Relaxed structures: Fm-3m Pd(100) on R-3m ScAlCO(01-12)

13 cells of Pd(100) on 3 of ScAlCO(01-12), with [05-1] along [2-1-10]; the film is strained by +2.6% and −1.3% in the plane and −0.7% along its normal. The learned potential PET-MAD placed the film on the substrate, for up to three pairs of terminations. DFT then relaxed up to 6 Å on each side of the interface, with the rest of the substrate held and the rest of the film rigid, and the same atoms of each slab alone.

The interface (Al48C48O48Pd78Sc48), relaxed in r2SCAN+rVV10:
270
Lattice="9.8054 0 0 0 10.1924 0 0 0 46.08" pbc="T T F"
Al 0 9.09 6.638
Al 3.269 9.09 6.638
Al 6.537 9.09 6.638
O 0 7.31 6.73
O 3.268 7.31 6.73
O 6.537 7.31 6.73
C 1.634 9.965 7.089
C 4.902 9.965 7.089
C 8.171 9.965 7.089
Sc 3.267 1.524 7.766
Sc 6.535 1.524 7.766
Sc 9.804 1.524 7.766
Sc 1.634 6.602 7.778
Sc 4.902 6.602 7.778
Sc 8.171 6.602 7.778
C 1.634 2.939 8.416
C 4.902 2.939 8.416
C 8.171 2.939 8.416
O 0 5.702 8.859
O 3.268 5.702 8.859
O 6.537 5.702 8.859
Al 1.635 9.67 9.118
Al 4.903 9.67 9.118
Al 8.172 9.67 9.118
Al 3.267 3.886 9.155
Al 6.536 3.886 9.155
Al 9.804 3.886 9.155
O 1.633 7.838 9.433
O 4.902 7.838 9.433
O 8.17 7.838 9.433
C 0.001 0.344 9.857
C 3.269 0.344 9.857
C 6.538 0.344 9.857
Sc 1.634 1.984 10.543
Sc 4.903 1.984 10.543
Sc 8.171 1.984 10.543
Sc 0 6.981 10.553
Sc 3.268 6.981 10.553
Sc 6.537 6.981 10.553
C 0 3.585 11.186
C 3.269 3.585 11.186
C 6.537 3.585 11.186
O 1.635 6.244 11.655
O 4.903 6.244 11.655
O 8.172 6.244 11.655
Al 0 10.181 11.857
Al 3.268 10.181 11.857
Al 6.537 10.181 11.857
Al 1.634 4.44 11.979
Al 4.903 4.44 11.979
Al 8.171 4.44 11.979
O 0 8.38 12.196
O 3.268 8.38 12.196
O 6.537 8.38 12.196
C 1.634 0.864 12.652
C 4.903 0.864 12.652
C 8.171 0.864 12.652
Sc 0 2.476 13.309
Sc 3.268 2.476 13.309
Sc 6.537 2.476 13.309
Sc 1.634 7.572 13.309
Sc 4.903 7.572 13.309
Sc 8.171 7.572 13.309
C 1.634 4.088 13.965
C 4.903 4.088 13.965
C 8.171 4.088 13.965
O 0 6.764 14.421
O 3.268 6.764 14.421
O 6.537 6.764 14.421
Al 1.634 0.512 14.639
Al 4.903 0.512 14.639
Al 8.171 0.512 14.639
Al 0 4.964 14.76
Al 3.268 4.964 14.76
Al 6.537 4.964 14.76
O 1.634 8.904 14.978
O 4.903 8.904 14.978
O 8.171 8.904 14.978
C 0 1.388 15.434
C 3.268 1.388 15.434
C 6.537 1.388 15.434
Sc 1.634 3 16.09
Sc 4.903 3 16.09
Sc 8.171 3 16.09
Sc 0 8.096 16.09
Sc 3.268 8.096 16.09
Sc 6.537 8.096 16.09
C 0 4.612 16.747
C 3.268 4.612 16.747
C 6.537 4.612 16.747
O 1.634 7.288 17.203
O 4.903 7.288 17.203
O 8.171 7.288 17.203
Al 0 1.036 17.42
Al 3.268 1.036 17.42
Al 6.537 1.036 17.42
Al 1.634 5.488 17.542
Al 4.903 5.488 17.542
Al 8.171 5.488 17.542
O 0 9.428 17.76
O 3.268 9.428 17.76
O 6.537 9.428 17.76
C 1.634 1.912 18.216
C 4.903 1.912 18.216
C 8.171 1.912 18.216
Sc 0 3.524 18.872
Sc 3.268 3.524 18.872
Sc 6.537 3.524 18.872
Sc 1.634 8.62 18.872
Sc 4.903 8.62 18.872
Sc 8.171 8.62 18.872
C 1.634 5.136 19.528
C 4.903 5.136 19.528
C 8.171 5.136 19.528
O 0 7.812 19.984
O 3.268 7.812 19.984
O 6.537 7.812 19.984
Al 1.634 1.56 20.202
Al 4.903 1.56 20.202
Al 8.171 1.56 20.202
Al 0 6.012 20.324
Al 3.268 6.012 20.324
Al 6.537 6.012 20.324
O 1.634 9.952 20.541
O 4.903 9.952 20.541
O 8.171 9.952 20.541
C 0 2.436 20.997
C 3.268 2.436 20.997
C 6.537 2.436 20.997
Sc 1.634 4.048 21.654
Sc 4.903 4.048 21.654
Sc 8.171 4.048 21.654
Sc 0 9.144 21.654
Sc 3.268 9.144 21.654
Sc 6.537 9.144 21.654
C 0 5.66 22.31
C 3.268 5.66 22.31
C 6.537 5.66 22.31
O 1.634 8.336 22.766
O 4.903 8.336 22.766
O 8.171 8.336 22.766
Al -0.001 2.08 22.982
Al 3.266 2.082 22.982
Al 6.538 2.079 22.978
Al 1.629 6.54 23.098
Al 4.903 6.54 23.095
Al 8.172 6.54 23.097
O 0.001 0.287 23.297
O 3.267 0.291 23.292
O 6.539 0.288 23.29
C 4.898 3.009 23.747
C 8.173 3.011 23.736
C 1.635 3.012 23.765
Sc 0.001 4.57 24.43
Sc 3.265 4.574 24.423
Sc 6.532 4.57 24.421
Sc 4.902 9.646 24.445
Sc 8.171 9.636 24.453
Sc 1.639 9.657 24.453
C 1.621 6.154 25.104
C 4.896 6.165 25.092
C 8.168 6.174 25.097
O 0.013 8.85 25.514
O 3.267 8.856 25.494
O 6.529 8.859 25.489
Al 4.903 2.623 25.723
Al 8.169 2.622 25.712
Al 1.632 2.625 25.758
Al 3.255 7.064 25.81
Al 6.529 7.08 25.827
Al 9.8 7.063 25.848
O 4.923 0.864 25.944
O 8.167 0.861 25.926
O 1.634 0.867 25.96
C 6.542 3.516 26.514
C 3.276 3.438 26.613
C 9.785 3.483 26.578
Sc 0.004 0.208 27.199
Sc 6.532 0.213 27.211
Sc 3.303 0.257 27.222
Sc 4.897 5.003 27.241
Sc 8.135 5.053 27.195
Sc 1.626 4.989 27.313
C 3.278 6.621 27.771
C 6.542 6.665 27.803
O 8.162 9.325 27.801
C 0.025 6.674 27.892
O 1.678 9.403 27.887
O 4.903 9.356 27.89
Al 4.888 7.625 28.29
Al 1.712 7.692 28.291
Al 8.196 7.67 28.384
Pd 9.35 2.656 28.528
Pd 6.668 2.821 28.495
Pd 3.639 2.674 28.624
Pd 8.225 0.239 29.638
Pd 1.659 0.61 29.65
Pd 9.064 5.485 29.675
Pd 1.491 3.866 29.8
Pd 5.507 0.886 29.854
Pd 5.085 4.654 29.931
Pd 2.884 6.25 29.857
Pd 6.551 6.9 29.954
Pd 0.229 8.086 30.095
Pd 3.898 8.839 30.114
Pd 9.159 3.561 31.578
Pd 5.35 2.789 31.733
Pd 6.151 9.166 31.684
Pd 3.727 0.613 31.832
Pd 7.605 1.406 31.769
Pd 1.551 2.077 31.782
Pd 3.137 4.341 31.804
Pd 6.972 5.059 31.801
Pd 0.884 5.922 31.794
Pd 0.024 10.022 31.836
Pd 4.623 6.751 31.852
Pd 8.283 7.491 31.899
Pd 2.218 8.329 31.928
Pd 5.714 0.894 33.709
Pd 9.473 1.708 33.74
Pd 7.246 3.224 33.735
Pd 1.192 3.998 33.71
Pd 4.999 4.774 33.719
Pd 8.759 5.537 33.73
Pd 4.222 8.761 33.702
Pd 7.954 9.546 33.723
Pd 1.92 0.127 33.772
Pd 3.459 2.468 33.764
Pd 2.715 6.349 33.754
Pd 6.458 7.155 33.753
Pd 0.395 7.933 33.75
Pd 3.829 0.495 35.661
Pd 7.601 1.279 35.661
Pd 1.567 2.063 35.661
Pd 5.338 2.847 35.661
Pd 9.109 3.631 35.661
Pd 3.075 4.415 35.661
Pd 6.846 5.199 35.661
Pd 0.812 5.983 35.661
Pd 4.584 6.767 35.661
Pd 8.355 7.551 35.661
Pd 2.321 8.335 35.661
Pd 6.092 9.119 35.661
Pd 0.058 9.903 35.661
Pd 1.945 0.102 37.574
Pd 5.716 0.886 37.574
Pd 9.487 1.67 37.574
Pd 3.453 2.454 37.574
Pd 7.224 3.238 37.574
Pd 1.19 4.022 37.574
Pd 4.962 4.806 37.574
Pd 8.733 5.59 37.574
Pd 2.699 6.374 37.574
Pd 6.47 7.158 37.574
Pd 0.436 7.942 37.574
Pd 4.207 8.727 37.574
Pd 7.979 9.511 37.574
Pd 3.831 0.494 39.476
Pd 7.602 1.278 39.476
Pd 1.568 2.062 39.476
Pd 5.339 2.846 39.476
Pd 9.111 3.63 39.476
Pd 3.077 4.414 39.476
Pd 6.848 5.198 39.476
Pd 0.814 5.982 39.476
Pd 4.585 6.766 39.476
Pd 8.357 7.55 39.476
Pd 2.322 8.334 39.476
Pd 6.094 9.118 39.476
Pd 0.06 9.902 39.476

The strained slab of Fm-3m Pd(100) alone (Pd78), relaxed in r2SCAN+rVV10:
78
Lattice="9.8054 0 0 0 10.1924 0 0 0 23.04" pbc="T T F"
Pd 5.696 0.926 6.748
Pd 9.468 1.713 6.749
Pd 3.432 2.491 6.75
Pd 7.205 3.277 6.748
Pd 4.94 4.846 6.748
Pd 6.451 7.199 6.747
Pd 0.416 7.978 6.749
Pd 4.186 8.763 6.748
Pd 7.963 9.552 6.748
Pd 1.922 0.139 6.751
Pd 1.172 4.06 6.752
Pd 8.712 5.628 6.75
Pd 2.678 6.411 6.751
Pd 6.825 5.237 8.65
Pd 3.808 0.532 8.65
Pd 7.58 1.317 8.65
Pd 1.546 2.1 8.652
Pd 5.318 2.884 8.65
Pd 9.088 3.67 8.653
Pd 3.056 4.452 8.653
Pd 0.792 6.02 8.653
Pd 4.564 6.805 8.651
Pd 8.333 7.59 8.65
Pd 2.3 8.372 8.652
Pd 6.071 9.157 8.65
Pd 0.037 9.941 8.651
Pd 1.921 0.139 10.564
Pd 5.693 0.923 10.565
Pd 9.464 1.708 10.565
Pd 3.431 2.49 10.564
Pd 7.201 3.275 10.565
Pd 1.168 4.059 10.566
Pd 4.939 4.843 10.565
Pd 8.709 5.628 10.565
Pd 2.677 6.411 10.565
Pd 6.447 7.196 10.565
Pd 0.412 7.979 10.565
Pd 4.185 8.764 10.565
Pd 7.955 9.548 10.564
Pd 3.807 0.53 12.478
Pd 7.578 1.314 12.478
Pd 1.544 2.098 12.478
Pd 5.316 2.882 12.478
Pd 9.087 3.666 12.478
Pd 3.053 4.45 12.478
Pd 6.824 5.234 12.478
Pd 0.79 6.018 12.478
Pd 4.561 6.802 12.478
Pd 8.333 7.586 12.478
Pd 2.299 8.37 12.478
Pd 6.07 9.154 12.478
Pd 0.036 9.938 12.478
Pd 1.922 0.138 14.391
Pd 5.694 0.921 14.391
Pd 9.465 1.706 14.391
Pd 3.431 2.49 14.391
Pd 7.202 3.274 14.391
Pd 1.168 4.058 14.391
Pd 4.939 4.842 14.391
Pd 8.711 5.626 14.391
Pd 2.677 6.41 14.391
Pd 6.448 7.194 14.391
Pd 0.414 7.978 14.391
Pd 4.185 8.762 14.391
Pd 7.956 9.546 14.391
Pd 3.809 0.529 16.293
Pd 7.58 1.313 16.293
Pd 1.546 2.097 16.293
Pd 5.317 2.881 16.293
Pd 9.088 3.665 16.293
Pd 3.054 4.449 16.293
Pd 6.826 5.233 16.293
Pd 0.791 6.017 16.293
Pd 4.563 6.801 16.293
Pd 8.334 7.585 16.293
Pd 2.3 8.369 16.293
Pd 6.071 9.153 16.293
Pd 0.037 9.938 16.293
